Relaxed structures: P4/nmm PbBrF(001) on P63/mmc InSe(0001)

5 cells of PbBrF(001) on 6 of InSe(0001), with [100] along [11-20]; the film is strained by +0.2% and −3.6% in the plane and +2.9% along its normal. The learned potential PET-MAD placed the film on the substrate, for up to three pairs of terminations. DFT then relaxed up to 6 Å on each side of the interface, with the rest of the substrate held and the rest of the film rigid, and the same atoms of each slab alone.

The interface (30 Br, 30 F, 36 In, 30 Pb and 36 Se atoms), relaxed in r2SCAN+rVV10:
162
Lattice="4.0256 0 0 0 20.9178 0 0 0 60.48" pbc="T T F"
Se 0.006 2.33 6.856
Se 2.019 5.816 6.856
Se 0.006 9.303 6.856
Se 2.019 12.789 6.856
Se 0.006 16.275 6.856
Se 2.019 19.762 6.856
In 2.019 1.17 8.126
In 0.006 4.656 8.126
In 2.019 8.142 8.126
In 0.006 11.629 8.126
In 2.019 15.115 8.126
In 0.006 18.601 8.126
In 2.013 1.162 10.924
In 0 4.648 10.924
In 2.013 8.135 10.924
In 0 11.621 10.924
In 2.013 15.107 10.924
In 0 18.594 10.924
Se 0 2.324 12.191
Se 2.013 5.811 12.191
Se 0 9.297 12.191
Se 2.013 12.783 12.191
Se 0 16.269 12.191
Se 2.013 19.756 12.191
Se 2.013 1.162 15.32
Se 0 4.648 15.32
Se 2.013 8.135 15.32
Se 0 11.621 15.32
Se 2.013 15.107 15.32
Se 0 18.594 15.32
In 0 2.324 16.588
In 2.013 5.811 16.588
In 0 9.297 16.588
In 2.013 12.783 16.588
In 0 16.269 16.588
In 2.013 19.756 16.588
In 0 2.324 19.379
In 2.013 5.811 19.379
In 0 9.297 19.379
In 2.013 12.783 19.379
In 0 16.269 19.379
In 2.013 19.756 19.379
Se 2.013 1.162 20.647
Se 0 4.648 20.647
Se 2.013 8.135 20.647
Se 0 11.621 20.647
Se 2.013 15.107 20.647
Se 0 18.594 20.647
Se 0 2.324 23.776
Se 2.013 5.811 23.776
Se 0 9.297 23.776
Se 2.013 12.783 23.776
Se 0 16.269 23.776
Se 2.013 19.756 23.776
In 2.015 1.163 25.026
In 4.023 4.649 25.028
In 2.015 8.134 25.038
In 4.023 18.596 25.041
In 4.024 11.621 25.053
In 2.014 15.109 25.052
In 2.032 1.168 27.794
In 4 4.645 27.798
In 2.024 8.111 27.823
In 4.002 18.608 27.826
In 4.014 11.61 27.856
In 2.023 15.109 27.853
Se 0.025 2.323 29.048
Se 1.981 5.781 29.074
Se 0.017 9.264 29.096
Se 1.997 12.779 29.129
Se 0.014 16.293 29.108
Se 1.984 19.779 29.079
Br 3.123 10.639 32.445
Br 3.129 14.776 32.438
Br 3.097 2.238 32.515
Br 3.173 6.457 32.471
Br 3.173 18.95 32.467
Pb 1.121 8.531 33.749
Pb 1.131 12.705 33.733
Pb 1.123 16.875 33.745
Pb 1.125 0.139 33.772
Pb 1.124 4.345 33.77
F 3.136 0.141 35.246
F 1.119 2.244 35.232
F 3.135 4.345 35.242
F 1.133 6.439 35.223
F 3.143 8.53 35.235
F 1.122 10.617 35.218
F 3.135 12.705 35.237
F 1.123 14.793 35.218
F 3.146 16.878 35.235
F 1.132 18.967 35.223
Pb 3.137 2.243 36.717
Pb 3.14 6.44 36.714
Pb 3.137 10.621 36.701
Pb 3.138 14.788 36.7
Pb 3.14 18.965 36.713
Br 1.125 0.153 37.953
Br 1.125 4.336 37.953
Br 1.125 8.52 37.953
Br 1.125 12.703 37.953
Br 1.125 16.887 37.953
Br 3.138 2.245 40.27
Br 3.138 6.428 40.27
Br 3.138 10.612 40.27
Br 3.138 14.795 40.27
Br 3.138 18.979 40.27
Pb 1.125 0.153 41.507
Pb 1.125 4.337 41.507
Pb 1.125 8.521 41.507
Pb 1.125 12.704 41.507
Pb 1.125 16.888 41.507
F 3.138 0.152 43.004
F 1.125 2.244 42.985
F 3.138 4.336 43.004
F 1.125 6.428 42.985
F 3.138 8.52 43.004
F 1.125 10.611 42.985
F 3.138 12.703 43.004
F 1.125 14.795 42.985
F 3.138 16.887 43.004
F 1.125 18.979 42.985
Pb 3.138 2.245 44.48
Pb 3.138 6.428 44.48
Pb 3.138 10.612 44.48
Pb 3.138 14.795 44.48
Pb 3.138 18.979 44.48
Br 1.125 0.153 45.719
Br 1.125 4.336 45.719
Br 1.125 8.52 45.719
Br 1.125 12.703 45.719
Br 1.125 16.887 45.719
Br 3.138 2.245 48.036
Br 3.138 6.428 48.036
Br 3.138 10.612 48.036
Br 3.138 14.795 48.036
Br 3.138 18.979 48.036
Pb 1.127 0.155 49.291
Pb 1.127 4.338 49.291
Pb 1.127 8.522 49.291
Pb 1.127 12.706 49.291
Pb 1.127 16.889 49.291
F 3.143 0.158 50.795
F 1.134 2.245 50.775
F 3.143 4.342 50.795
F 1.134 6.429 50.775
F 3.143 8.525 50.795
F 1.134 10.613 50.775
F 3.143 12.709 50.795
F 1.134 14.796 50.775
F 3.143 16.892 50.795
F 1.134 18.98 50.775
Pb 3.141 2.241 52.284
Pb 3.141 6.425 52.284
Pb 3.141 10.608 52.284
Pb 3.141 14.792 52.284
Pb 3.141 18.975 52.284
Br 1.133 0.157 53.613
Br 1.133 4.34 53.613
Br 1.133 8.524 53.613
Br 1.133 12.707 53.613
Br 1.133 16.891 53.613

The strained slab of P4/nmm PbBrF(001) alone (30 Br, 30 F and 30 Pb atoms), relaxed in r2SCAN+rVV10:
90
Lattice="4.0256 0 0 0 20.9178 0 0 0 34.56" pbc="T T F"
Br 3.139 2.244 6.709
Br 3.138 6.427 6.707
Br 3.138 10.613 6.707
Br 3.139 14.797 6.708
Br 3.14 18.98 6.71
Pb 1.125 0.148 8.019
Pb 1.123 4.332 8.018
Pb 1.122 8.516 8.016
Pb 1.123 12.701 8.018
Pb 1.125 16.883 8.02
F 3.138 0.151 9.505
F 1.124 2.244 9.486
F 3.136 4.335 9.504
F 1.125 6.429 9.486
F 3.134 8.518 9.504
F 1.124 10.612 9.487
F 3.137 12.701 9.505
F 1.123 14.794 9.488
F 3.139 16.884 9.505
F 1.122 18.98 9.486
Pb 3.137 2.243 10.976
Pb 3.137 6.426 10.977
Pb 3.137 10.611 10.978
Pb 3.136 14.794 10.977
Pb 3.136 18.977 10.976
Br 1.123 0.151 12.229
Br 1.123 4.334 12.229
Br 1.123 8.518 12.229
Br 1.123 12.701 12.229
Br 1.123 16.885 12.229
Br 3.136 2.243 14.546
Br 3.136 6.426 14.546
Br 3.136 10.61 14.546
Br 3.136 14.793 14.546
Br 3.136 18.977 14.546
Pb 1.123 0.151 15.783
Pb 1.123 4.335 15.783
Pb 1.123 8.518 15.783
Pb 1.123 12.702 15.783
Pb 1.123 16.886 15.783
F 3.136 0.15 17.279
F 1.123 2.242 17.261
F 3.136 4.334 17.279
F 1.123 6.426 17.261
F 3.136 8.518 17.279
F 1.123 10.61 17.261
F 3.136 12.701 17.279
F 1.123 14.793 17.261
F 3.136 16.885 17.279
F 1.123 18.977 17.261
Pb 3.136 2.243 18.756
Pb 3.136 6.426 18.756
Pb 3.136 10.61 18.756
Pb 3.136 14.793 18.756
Pb 3.136 18.977 18.756
Br 1.123 0.151 19.995
Br 1.123 4.334 19.995
Br 1.123 8.518 19.995
Br 1.123 12.701 19.995
Br 1.123 16.885 19.995
Br 3.136 2.243 22.312
Br 3.136 6.426 22.312
Br 3.136 10.61 22.312
Br 3.136 14.793 22.312
Br 3.136 18.977 22.312
Pb 1.125 0.153 23.567
Pb 1.125 4.336 23.567
Pb 1.125 8.52 23.567
Pb 1.125 12.704 23.567
Pb 1.125 16.887 23.567
F 3.141 0.156 25.071
F 1.132 2.243 25.05
F 3.141 4.34 25.071
F 1.132 6.427 25.05
F 3.141 8.523 25.071
F 1.132 10.611 25.05
F 3.141 12.707 25.071
F 1.132 14.794 25.05
F 3.141 16.89 25.071
F 1.132 18.978 25.05
Pb 3.139 2.239 26.56
Pb 3.139 6.423 26.56
Pb 3.139 10.606 26.56
Pb 3.139 14.79 26.56
Pb 3.139 18.973 26.56
Br 1.131 0.155 27.889
Br 1.131 4.338 27.889
Br 1.131 8.522 27.889
Br 1.131 12.706 27.889
Br 1.131 16.889 27.889
